Relaxed structures: P-4m2 AlInAs2(100) [zincblende (110)] on F-43m AlSb(100)

3 cells of AlInAs2(100) on 4 of AlSb(100), with [001] along [001]; the film is strained by +4.5% and −0.7% in the plane and −1.6% along its normal. The learned potential PET-MAD placed the film on the substrate, for up to three pairs of terminations. DFT then relaxed up to 6 Å on each side of the interface, with the rest of the substrate held and the rest of the film rigid, and the same atoms of each slab alone.

The strained slab of P-4m2 AlInAs2(100) [zincblende (110)] alone (18 Al, 36 As and 18 In atoms), relaxed in r2SCAN+rVV10:
72
Lattice="4.3594 4.3594 0 -8.7189 8.7189 0 0 0 35.84" pbc="T T F"
As 2.221 2.647 6.5
As -0.685 5.553 6.5
As -3.592 8.46 6.5
Al 1.55 4.882 7.256
Al -1.357 7.788 7.256
Al -4.263 10.694 7.256
In 1.134 1.559 8.671
In -1.773 4.465 8.671
In -4.679 7.372 8.671
As -1.491 1.841 8.833
As -4.397 4.747 8.832
As -7.303 7.654 8.832
As 2.28 2.708 10.8
As -0.627 5.614 10.8
As -3.533 8.52 10.8
Al 1.834 5.168 10.857
Al -1.072 8.075 10.857
Al -3.978 10.981 10.857
In 1.114 1.543 12.87
As -1.515 1.823 12.87
In -1.793 4.449 12.87
As -4.421 4.729 12.87
In -4.699 7.356 12.87
As -7.328 7.635 12.87
As 2.304 2.726 14.907
Al 1.844 5.175 14.907
As -0.603 5.632 14.907
Al -1.063 8.082 14.907
As -3.509 8.538 14.907
Al -3.969 10.988 14.907
In 1.114 1.543 16.944
As -1.515 1.823 16.944
In -1.793 4.449 16.944
As -4.421 4.729 16.944
In -4.699 7.356 16.944
As -7.328 7.635 16.944
As 2.304 2.726 18.981
Al 1.844 5.175 18.981
As -0.603 5.632 18.981
Al -1.063 8.082 18.981
As -3.509 8.538 18.981
Al -3.969 10.988 18.981
In 1.114 1.543 21.018
As -1.515 1.823 21.018
In -1.793 4.449 21.018
As -4.421 4.729 21.018
In -4.699 7.356 21.018
As -7.328 7.635 21.018
As 2.304 2.726 23.055
Al 1.844 5.175 23.055
As -0.603 5.632 23.055
Al -1.063 8.082 23.055
As -3.509 8.538 23.055
Al -3.969 10.988 23.055
In 1.11 1.528 25.066
As -1.53 1.794 25.103
In -1.797 4.434 25.066
As -4.437 4.701 25.103
In -4.703 7.341 25.066
As -7.343 7.607 25.103
As 2.308 2.719 27.141
As -0.598 5.625 27.141
As -3.504 8.531 27.141
Al 1.849 5.165 27.193
Al -1.058 8.071 27.193
Al -3.964 10.977 27.193
In 0.806 1.224 28.655
In -2.1 4.131 28.655
In -5.006 7.037 28.655
As -1.639 1.682 29.318
As -4.546 4.588 29.318
As -7.452 7.495 29.318

The interface (50 Al, 36 As, 18 In and 32 Sb atoms), relaxed in r2SCAN+rVV10:
136
Lattice="4.3594 4.3594 0 -8.7189 8.7189 0 0 0 64" pbc="T T F"
Sb 2.084 4.363 7.655
Sb -2.275 8.722 7.655
Al 2.192 2.814 9.669
Al 2.197 5.917 9.663
Al -2.167 7.173 9.669
Al -2.163 10.276 9.663
Sb 0.013 2.181 11.064
Sb -4.346 6.54 11.064
Sb 0.017 6.556 11.058
Sb -4.342 10.915 11.058
Al -4.339 4.366 12.621
Al -0.022 4.369 12.609
Al -8.699 8.725 12.621
Al -4.381 8.729 12.609
Sb -2.18 4.359 14.149
Sb 2.18 4.359 14.149
Sb -6.539 8.719 14.149
Sb -2.18 8.719 14.149
Al -2.18 2.18 15.69
Al 2.18 2.18 15.69
Al -6.539 6.539 15.69
Al -2.18 6.539 15.69
Sb 0 2.18 17.232
Sb -4.359 6.539 17.232
Sb 0 6.539 17.232
Sb -4.359 10.899 17.232
Al 0 0 18.773
Al -4.359 4.359 18.773
Al 0 4.359 18.773
Al -4.359 8.719 18.773
Sb -2.18 4.359 20.314
Sb 2.18 4.359 20.314
Sb -6.539 8.719 20.314
Sb -2.18 8.719 20.314
Al -2.18 2.18 21.855
Al 2.18 2.18 21.855
Al -6.539 6.539 21.855
Al -2.18 6.539 21.855
Sb 0 2.18 23.397
Sb -4.359 6.539 23.397
Sb 0 6.539 23.397
Sb -4.359 10.899 23.397
Al 0 0 24.938
Al -4.359 4.359 24.938
Al 0 4.359 24.938
Al -4.359 8.719 24.938
Sb -2.18 4.359 26.479
Sb 2.18 4.359 26.479
Sb -6.539 8.719 26.479
Sb -2.18 8.719 26.479
Al -2.239 10.939 27.92
Al -2.067 6.487 27.981
Al 2.164 2.195 28.054
Al 2.141 6.536 28.106
Sb -4.35 6.52 29.258
Sb -4.316 10.962 29.533
Sb -0.01 2.197 29.66
Sb -0.059 6.485 29.77
Al -3.712 8.656 30.735
Al -0.843 8.914 30.852
Al -8.369 8.724 31.159
Al -0.415 4.245 31.349
Sb -5.903 8.203 32.175
Sb -2.941 4.483 32.306
In 3.319 3.848 33.373
In -2.408 9.776 33.419
As 0.688 4.076 33.594
As -2.352 6.74 33.748
In 0.332 6.675 33.942
As -5.061 9.929 33.974
As 0.157 0.471 35.607
Al -0.295 2.928 35.676
As -5.651 6.229 35.73
As -2.73 3.364 35.95
Al -3.201 5.797 35.863
Al -6.105 8.714 35.853
In 3.358 3.691 37.726
As 0.716 3.869 37.765
In -2.497 9.452 37.791
In 0.407 6.47 37.883
As -2.199 6.841 37.856
As -5.116 9.756 37.858
As 0.149 0.451 39.85
Al -0.311 2.901 39.851
As -2.757 3.357 39.85
Al -3.217 5.807 39.851
As -5.664 6.264 39.85
Al -6.124 8.713 39.851
In 3.318 3.628 41.887
As 0.689 3.908 41.888
In 0.412 6.535 41.887
As -2.217 6.814 41.888
In -2.494 9.441 41.887
As -5.123 9.72 41.888
As 0.149 0.451 43.925
Al -0.311 2.901 43.925
As -2.757 3.357 43.925
Al -3.217 5.807 43.925
As -5.664 6.264 43.925
Al -6.124 8.713 43.925
In 3.318 3.628 45.961
As 0.689 3.908 45.962
In 0.412 6.535 45.961
As -2.217 6.814 45.962
In -2.494 9.441 45.961
As -5.123 9.72 45.962
As 0.149 0.451 47.998
Al -0.311 2.901 47.999
As -2.757 3.357 47.998
Al -3.217 5.807 47.999
As -5.664 6.264 47.998
Al -6.124 8.713 47.999
In 3.318 3.628 50.035
As 0.689 3.908 50.036
In 0.412 6.535 50.035
As -2.217 6.814 50.036
In -2.494 9.441 50.035
As -5.123 9.72 50.036
Al -0.323 2.89 52.05
Al -3.229 5.797 52.05
Al -6.135 8.703 52.05
As 0.13 0.436 52.097
As -2.776 3.342 52.097
As -5.683 6.248 52.097
As 0.714 3.919 54.066
As -2.192 6.826 54.066
As -5.099 9.732 54.066
In 3.343 3.639 54.223
In 0.436 6.546 54.223
In -2.47 9.452 54.223
Al -0.592 2.621 55.663
Al -3.498 5.527 55.663
Al -6.405 8.434 55.663
As 0.075 0.379 56.386
As -2.832 3.285 56.386
As -5.738 6.191 56.386

The strained slab of P-4m2 AlInAs2(100) [zincblende (110)] alone (18 Al, 36 As and 18 In atoms), relaxed in r2SCAN+rVV10:
72
Lattice="4.3594 4.3594 0 -8.7189 8.7189 0 0 0 35.84" pbc="T T F"
As 0.554 3.787 6.519
As -2.353 6.693 6.52
As -5.259 9.6 6.519
In 3 3.33 7.181
In 0.094 6.237 7.182
In -2.812 9.143 7.181
Al -0.318 2.91 8.646
Al -3.225 5.816 8.646
Al -6.131 8.723 8.647
As 0.14 0.463 8.696
As -2.765 3.369 8.697
As -5.673 6.276 8.697
As 0.664 3.901 10.739
As -2.243 6.807 10.738
As -5.148 9.713 10.739
In 3.305 3.635 10.773
In 0.398 6.541 10.773
In -2.508 9.448 10.773
As 0.138 0.472 12.784
Al -0.322 2.921 12.785
As -2.768 3.378 12.784
Al -3.228 5.828 12.785
As -5.675 6.284 12.784
Al -6.135 8.734 12.785
In 3.307 3.649 14.821
As 0.679 3.928 14.822
In 0.401 6.555 14.821
As -2.228 6.835 14.822
In -2.505 9.461 14.821
As -5.134 9.741 14.822
As 0.138 0.472 16.858
Al -0.322 2.921 16.859
As -2.768 3.378 16.858
Al -3.228 5.828 16.859
As -5.675 6.284 16.858
Al -6.135 8.734 16.859
In 3.307 3.649 18.895
As 0.679 3.928 18.896
In 0.401 6.555 18.895
As -2.228 6.835 18.896
In -2.505 9.461 18.895
As -5.134 9.741 18.896
As 0.138 0.472 20.933
Al -0.322 2.921 20.933
As -2.768 3.378 20.933
Al -3.228 5.828 20.933
As -5.675 6.284 20.933
Al -6.135 8.734 20.933
In 3.307 3.649 22.97
As 0.679 3.928 22.97
In 0.401 6.555 22.97
As -2.228 6.835 22.97
In -2.505 9.461 22.97
As -5.134 9.741 22.97
As 0.119 0.456 25.031
Al -0.333 2.911 24.984
As -2.787 3.363 25.031
Al -3.24 5.817 24.984
As -5.694 6.269 25.031
Al -6.146 8.723 24.984
As 0.703 3.94 27
As -2.203 6.846 27
As -5.11 9.752 27
In 3.332 3.66 27.157
In 0.426 6.566 27.157
In -2.481 9.472 27.157
Al -0.603 2.641 28.597
Al -3.509 5.548 28.597
Al -6.416 8.454 28.597
As 0.064 0.399 29.321
As -2.842 3.305 29.321
As -5.749 6.212 29.321

The interface (50 Al, 36 As, 18 In and 32 Sb atoms), relaxed in r2SCAN+rVV10:
136
Lattice="4.3594 4.3594 0 -8.7189 8.7189 0 0 0 60.48" pbc="T T F"
Sb -1.899 4.371 6.778
Sb 1.915 4.372 6.773
Sb -6.259 8.73 6.778
Sb -2.444 8.731 6.773
Al 0.007 0.039 7.511
Al -4.352 4.399 7.511
Al -2.176 2.189 8.359
Al -6.535 6.549 8.359
Al -2.163 6.553 8.358
Al -6.523 10.913 8.358
Sb 0.01 2.143 9.95
Sb -4.349 6.503 9.95
Sb 0.01 6.577 9.956
Sb -4.35 10.936 9.956
Al 0 0 11.489
Al -4.359 4.359 11.489
Al 0 4.359 11.489
Al -4.359 8.719 11.489
Sb -2.18 4.359 13.03
Sb 2.18 4.359 13.03
Sb -6.539 8.719 13.03
Sb -2.18 8.719 13.03
Al -2.18 2.18 14.571
Al 2.18 2.18 14.571
Al -6.539 6.539 14.571
Al -2.18 6.539 14.571
Sb 0 2.18 16.113
Sb -4.359 6.539 16.113
Sb 0 6.539 16.113
Sb -4.359 10.899 16.113
Al 0 0 17.654
Al -4.359 4.359 17.654
Al 0 4.359 17.654
Al -4.359 8.719 17.654
Sb -2.18 4.359 19.195
Sb 2.18 4.359 19.195
Sb -6.539 8.719 19.195
Sb -2.18 8.719 19.195
Al -2.18 2.18 20.736
Al 2.18 2.18 20.736
Al -6.539 6.539 20.736
Al -2.18 6.539 20.736
Sb 0 2.18 22.278
Sb -4.359 6.539 22.278
Sb 0 6.539 22.278
Sb -4.359 10.899 22.278
Al 0 0 23.819
Al -4.359 4.359 23.819
Al 0 4.359 23.819
Al -4.359 8.719 23.819
Sb -6.554 8.616 25.27
Sb -2.156 4.381 25.369
Sb 2.15 4.489 25.351
Sb -2.145 8.665 25.439
Al 2.077 2.145 26.607
Al -6.49 6.534 26.926
Al -1.997 2.312 27.028
Al -2.02 6.461 27.023
Sb -4.54 11.054 28.087
Sb -4.256 6.623 28.471
Sb 0.169 1.844 28.579
Sb 0.272 5.943 28.58
Al 2.037 3.747 29.212
Al -4.687 8.97 29.668
In -7.128 8.215 30.82
In -4.68 5.25 30.915
As 0.394 7.08 30.983
In -1.343 2.284 31.176
As -2.926 9.859 31.229
As 3.221 4.053 31.335
Al -0.846 6.013 32.989
As -3.328 6.419 32.954
As -0.283 3.608 33.127
Al -3.81 8.878 33.25
As -6.259 9.299 33.181
Al 2.13 3.016 33.27
In -1.584 2.369 35.125
In -4.425 5.256 35.091
As 0.139 6.978 35.086
As 3.09 4.11 35.239
In -7.392 8.115 35.19
As -2.702 9.864 35.216
Al 2.063 3.056 37.196
As -0.383 3.513 37.196
Al -0.844 5.963 37.196
As -3.29 6.419 37.196
Al -3.75 8.869 37.196
As -6.196 9.326 37.196
In -1.573 2.331 39.233
As 3.063 4.063 39.233
In -4.48 5.237 39.233
As 0.157 6.97 39.233
In -7.386 8.143 39.233
As -2.749 9.876 39.233
Al 2.063 3.056 41.271
As -0.383 3.513 41.27
Al -0.844 5.963 41.271
As -3.29 6.419 41.27
Al -3.75 8.869 41.271
As -6.196 9.326 41.27
In -1.573 2.331 43.307
As 3.063 4.063 43.307
In -4.48 5.237 43.307
As 0.157 6.97 43.307
In -7.386 8.143 43.307
As -2.749 9.876 43.307
Al 2.063 3.056 45.345
As -0.383 3.513 45.344
Al -0.844 5.963 45.345
As -3.29 6.419 45.344
Al -3.75 8.869 45.345
As -6.196 9.326 45.344
In -1.573 2.331 47.381
As 3.063 4.063 47.381
In -4.48 5.237 47.381
As 0.157 6.97 47.381
In -7.386 8.143 47.381
As -2.749 9.876 47.381
Al 2.051 3.046 49.395
As -0.403 3.498 49.442
Al -0.855 5.952 49.395
As -3.309 6.404 49.442
Al -3.761 8.859 49.395
As -6.215 9.31 49.442
As 3.088 4.075 51.411
As 0.182 6.981 51.411
As -2.725 9.887 51.411
In -1.549 2.342 51.568
In -4.455 5.248 51.568
In -7.362 8.154 51.568
Al 1.782 2.777 53.008
Al -1.124 5.683 53.008
Al -4.031 8.589 53.008
As -0.458 3.441 53.732
As -3.364 6.347 53.732
As -6.27 9.253 53.732
